Relaxed structures from a DFT study of these cases:
- tetrakis(dimethylamido)hafnium adsorbed on a full inhibitor layer of N,N-dimethylaniline (bound by PhNMe2 → C8H10N* + ½ H2; 1.9 per nm²) on bare Ru(0001)
- the reaction Hf(NMe2)4 → C8H23HfN4* + H* (by C-H scission; Hf(NMe2)4 = tetrakis(dimethylamido)hafnium) at a full inhibitor layer of N,N-dimethylaniline (bound by PhNMe2 → C8H10N* + ½ H2; 1.9 per nm²) on bare Ru(0001)
- the reaction Hf(NMe2)4 → Hf(NMe2)3* + NMe2* (Hf(NMe2)4 = tetrakis(dimethylamido)hafnium) at a full inhibitor layer of N,N-dimethylaniline (bound by PhNMe2 → C8H10N* + ½ H2; 1.9 per nm²) on bare Ru(0001)
- the reaction [C8H10N]* + Hf(NMe2)4 → NMe2* + [C8H10N]Hf(NMe2)3* (Hf(NMe2)4 = tetrakis(dimethylamido)hafnium) at a full inhibitor layer of N,N-dimethylaniline (bound by PhNMe2 → C8H10N* + ½ H2; 1.9 per nm²) on bare Ru(0001)
- tetrakis(dimethylamido)hafnium adsorbed on a full inhibitor layer of N,N-dimethylaniline (bound by PhNMe2 → C8H10N* + ½ H2; 1.9 per nm²), less one molecule per cell, on bare Ru(0001)
- the reaction Hf(NMe2)4 → C8H23HfN4* + H* (by C-H scission; Hf(NMe2)4 = tetrakis(dimethylamido)hafnium) at a full inhibitor layer of N,N-dimethylaniline (bound by PhNMe2 → C8H10N* + ½ H2; 1.9 per nm²), less one molecule per cell, on bare Ru(0001)

They can include metastable forms and reference structures, such as a clean host or a free molecule. Learned potentials proposed many of the starting structures, and made any amorphous part.

A slab (C24H44HfN6Ru100), relaxed in r2SCAN+rVV10 with the first 50 atoms held:
175
Lattice="13.485 0 0 -6.7425 11.6784 0 0 0 27.5" pbc="T T F"
Ru 0 1.557 6
Ru 2.697 1.557 6
Ru 5.394 1.557 6
Ru 8.091 1.557 6
Ru 10.788 1.557 6
Ru -1.349 3.893 6
Ru 1.348 3.893 6
Ru 4.045 3.893 6
Ru 6.742 3.893 6
Ru 9.439 3.893 6
Ru -2.697 6.229 6
Ru 0 6.229 6
Ru 2.697 6.229 6
Ru 5.394 6.229 6
Ru 8.091 6.229 6
Ru -4.046 8.564 6
Ru -1.349 8.564 6
Ru 1.348 8.564 6
Ru 4.045 8.564 6
Ru 6.742 8.564 6
Ru -5.394 10.9 6
Ru -2.697 10.9 6
Ru 0 10.9 6
Ru 2.697 10.9 6
Ru 5.394 10.9 6
Ru 1.348 0.779 8.126
Ru 4.045 0.779 8.126
Ru 6.742 0.779 8.126
Ru 9.439 0.779 8.126
Ru 12.136 0.779 8.126
Ru 0 3.114 8.126
Ru 2.697 3.114 8.126
Ru 5.394 3.114 8.126
Ru 8.091 3.114 8.126
Ru 10.788 3.114 8.126
Ru -1.349 5.45 8.126
Ru 1.348 5.45 8.126
Ru 4.045 5.45 8.126
Ru 6.742 5.45 8.126
Ru 9.439 5.45 8.126
Ru -2.697 7.786 8.126
Ru 0 7.786 8.126
Ru 2.697 7.786 8.126
Ru 5.394 7.786 8.126
Ru 8.091 7.786 8.126
Ru -4.046 10.121 8.126
Ru -1.349 10.121 8.126
Ru 1.348 10.121 8.126
Ru 4.045 10.121 8.126
Ru 6.742 10.121 8.126
Ru 0.007 1.558 10.236
Ru 2.713 1.564 10.242
Ru 8.096 1.559 10.241
Ru -1.345 3.896 10.248
Ru 1.341 3.896 10.244
Ru -2.694 6.22 10.238
Ru 2.698 6.224 10.242
Ru 5.404 6.219 10.218
Ru 8.082 6.213 10.247
Ru 6.74 8.549 10.243
Ru -4.055 8.558 10.211
Ru -1.345 8.558 10.245
Ru 1.345 8.575 10.24
Ru 4.05 8.563 10.234
Ru -5.385 10.901 10.249
Ru 0.008 10.898 10.249
Ru 5.395 10.903 10.248
Ru 5.391 1.561 10.258
Ru 10.785 1.554 10.258
Ru 4.055 3.881 10.259
Ru 6.762 3.895 10.267
Ru 9.428 3.896 10.259
Ru 0.01 6.223 10.251
Ru -2.698 10.898 10.256
Ru 2.696 10.893 10.268
Ru 1.333 0.752 12.315
Ru 6.737 0.786 12.269
Ru 9.46 0.783 12.282
Ru 12.107 0.798 12.282
Ru 5.417 3.146 12.284
Ru 10.806 3.083 12.265
Ru 1.362 5.426 12.282
Ru 4.092 5.447 12.267
Ru 6.738 5.458 12.324
Ru 2.726 7.749 12.289
Ru -2.744 7.83 12.258
Ru 5.424 7.798 12.339
Ru 8.088 7.799 12.26
Ru -4.042 10.12 12.327
Ru -1.326 10.136 12.266
Ru 4.11 10.126 12.335
Ru 6.777 10.092 12.262
Ru 4.085 0.718 12.366
Ru -0.036 3.11 12.415
Ru 2.751 3.181 12.39
Ru -1.422 5.393 12.354
Ru 9.409 5.507 12.406
Ru 0.051 7.779 12.44
Ru 1.321 10.159 12.43
Ru 8.088 3.06 12.453
H -1.356 6.985 13.151
C 5.273 8.478 14.346
C 2.42 1.235 14.366
C -2.174 5.144 14.361
C 2.549 7.683 14.435
H -2.908 7.762 14.446
C 2.872 9.074 14.419
C -3.72 10.518 14.376
C 1.026 0.945 14.451
H 6.815 0.906 14.542
H 9.491 1.041 14.495
C 0.084 2.061 14.468
C 2.895 2.604 14.45
C 0.539 3.413 14.505
C 1.968 3.679 14.464
N 9.983 5.71 14.501
C 1.146 7.291 14.452
N 4.227 9.526 14.47
C 0.466 9.658 14.519
C 1.829 10.069 14.527
N 3.443 0.246 14.557
N 8.078 2.62 14.628
H -2.187 4.083 14.637
C 0.111 8.26 14.565
H 6.204 8.942 14.688
H -2.884 9.917 14.749
H 5.999 2.449 14.839
H 3.89 2.775 14.831
H 0.923 6.283 14.79
H 3.273 6.977 14.815
H -0.909 1.846 14.854
H 2.323 4.63 14.851
H 4.946 4.626 14.869
H -0.274 10.37 14.868
H 2.067 11.036 14.936
H -6.033 11.675 14.868
H 10.156 2.576 15.018
H -0.091 4.156 14.974
Hf 8.163 4.715 14.98
H -1.458 5.651 15.026
H 5.078 7.633 15.011
H -0.823 7.99 15.04
H -4.586 10.284 15.015
C 6.908 1.887 15.066
C 9.273 1.942 15.105
C -3.5 7.047 15.064
H 8.97 7.461 15.093
H 5.543 10.868 15.354
C 4.538 10.491 15.536
H 3.857 11.335 15.522
C 4.155 0.392 15.842
H -1.698 11.445 15.824
C 5.166 5.067 15.851
N 6.514 5.578 15.884
H 4.449 1.419 16.034
H 4.428 5.866 16.024
H 6.95 1.674 16.145
H -3.07 7.045 16.075
H 9.163 1.639 16.156
H 4.501 9.995 16.513
H 4.975 4.31 16.636
H 3.5 0.054 16.654
H -2.473 4.939 16.752
N 8.99 4.372 16.884
H 6.014 7.368 16.896
C 6.681 6.499 16.992
H 7.708 6.863 17.052
C 10.335 4.389 17.402
H 10.753 3.372 17.525
H 7.092 3.701 17.524
C 8.131 3.736 17.863
H 6.45 6.02 17.957
H 8.447 2.7 18.083
H 10.371 4.857 18.399
H 8.148 4.272 18.826
